Relaxed surfaces of Nb3C2 (Immm)

Miller indices refer to the conventional cell with roughly a = 3.1 Å, b = 4.5 Å, c = 9.4 Å. A slab's termination, or an adsorbate's site, needn't be the most stable one. Unless it was free, the lattice is the bulk crystal's, which may come from another functional.

A (010) slab (12 C and 18 Nb atoms), relaxed in r2SCAN:
30
Lattice="3.1243 0 0 0 9.3704 0 0 0 26.0041" pbc="T T F"
C 1.562 1.597 7.284
C 1.562 7.773 7.284
Nb 0 0 7.492
Nb 0 2.988 7.527
Nb 0 6.382 7.527
C 0 3.095 9.642
C 0 6.276 9.642
Nb 1.562 1.594 9.66
Nb 1.562 4.685 9.695
Nb 1.562 7.777 9.66
Nb 0 0 11.913
C 1.562 1.564 11.894
Nb 0 3.027 11.867
Nb 0 6.343 11.867
C 1.562 7.807 11.894
Nb 1.562 1.658 14.137
C 0 3.121 14.11
Nb 1.562 4.685 14.091
C 0 6.249 14.11
Nb 1.562 7.712 14.137
Nb 0 0 16.309
Nb 0 3.092 16.344
Nb 0 6.279 16.344
C 1.562 1.59 16.362
C 1.562 7.78 16.362
Nb 1.562 1.697 18.477
Nb 1.562 4.685 18.512
Nb 1.562 7.673 18.477
C 0 3.088 18.72
C 0 6.283 18.72

A (010) slab with Nb2 beyond the crystal's formula (20 C and 32 Nb atoms), relaxed in r2SCAN:
52
Lattice="3.1243 0 0 0 18.7407 0 0 0 28.2489" pbc="T T F"
Nb 0 0 8.383
C 0 3.421 9.476
C 0 15.32 9.476
Nb 1.562 1.959 9.558
C 0 6.51 9.648
C 0 12.231 9.648
Nb 1.562 16.782 9.558
Nb 1.562 4.918 9.793
Nb 1.562 13.823 9.793
Nb 1.562 7.874 9.933
Nb 1.562 10.867 9.933
Nb 0 0 11.498
C 1.562 1.61 11.677
C 1.562 17.13 11.677
Nb 0 3.146 11.82
Nb 0 15.595 11.82
Nb 0 6.355 12.023
Nb 0 12.386 12.023
C 1.562 7.819 12.078
C 1.562 10.922 12.078
Nb 0 9.37 12.183
Nb 1.562 1.634 13.934
Nb 1.562 17.106 13.934
C 0 3.099 14.006
C 0 15.641 14.006
Nb 1.562 4.685 14.124
Nb 1.562 14.056 14.124
C 0 6.271 14.243
C 0 12.47 14.243
Nb 1.562 7.736 14.315
Nb 1.562 11.005 14.315
Nb 0 0 16.066
C 1.562 1.551 16.171
Nb 0 3.015 16.226
Nb 0 15.725 16.226
C 1.562 17.189 16.171
Nb 0 6.224 16.429
Nb 0 12.516 16.429
C 1.562 7.76 16.571
C 1.562 10.981 16.571
Nb 0 9.37 16.751
Nb 1.562 1.497 18.315
Nb 1.562 17.244 18.315
Nb 1.562 4.452 18.456
Nb 1.562 14.288 18.456
C 0 2.861 18.601
C 0 15.88 18.601
Nb 1.562 7.412 18.691
Nb 1.562 11.329 18.691
C 0 5.949 18.773
C 0 12.791 18.773
Nb 0 9.37 19.866

A (010) slab with Nb beyond the crystal's formula (18 C and 28 Nb atoms), relaxed in r2SCAN:
46
Lattice="3.1243 0 0 0 18.7407 0 0 0 26.0041" pbc="T T F"
C 1.562 1.553 7.415
Nb 0 3.02 7.62
Nb 0 0.138 7.877
C 0 12.357 9.531
C 0 15.509 9.476
Nb 1.562 4.873 9.649
C 0 6.426 9.577
Nb 1.562 16.932 9.629
Nb 1.562 1.728 9.712
C 0 3.249 9.689
Nb 1.562 13.959 9.728
Nb 1.562 7.828 9.83
Nb 1.562 10.967 9.778
Nb 0 0 11.787
Nb 0 15.648 11.846
C 1.562 17.152 11.805
C 1.562 1.587 11.892
Nb 0 3.08 11.897
C 1.562 10.93 11.902
Nb 0 12.415 11.894
Nb 0 6.294 11.968
C 1.562 7.777 11.96
Nb 0 9.362 11.998
Nb 1.562 14.063 14.006
C 0 15.649 14.044
Nb 1.562 17.132 14.036
Nb 1.562 1.605 14.107
C 0 3.098 14.113
Nb 1.562 11.011 14.111
C 0 12.496 14.102
Nb 1.562 4.685 14.217
C 0 6.274 14.2
Nb 1.562 7.777 14.159
Nb 0 12.459 16.226
Nb 0 15.598 16.174
C 1.562 1.437 16.316
Nb 0 2.958 16.292
Nb 0 9.467 16.277
Nb 0 6.494 16.375
C 1.562 17 16.427
Nb 0 18.553 16.355
C 1.562 7.917 16.528
C 1.562 11.069 16.473
Nb 1.562 4.547 18.127
Nb 1.562 1.665 18.385
C 0 3.132 18.589
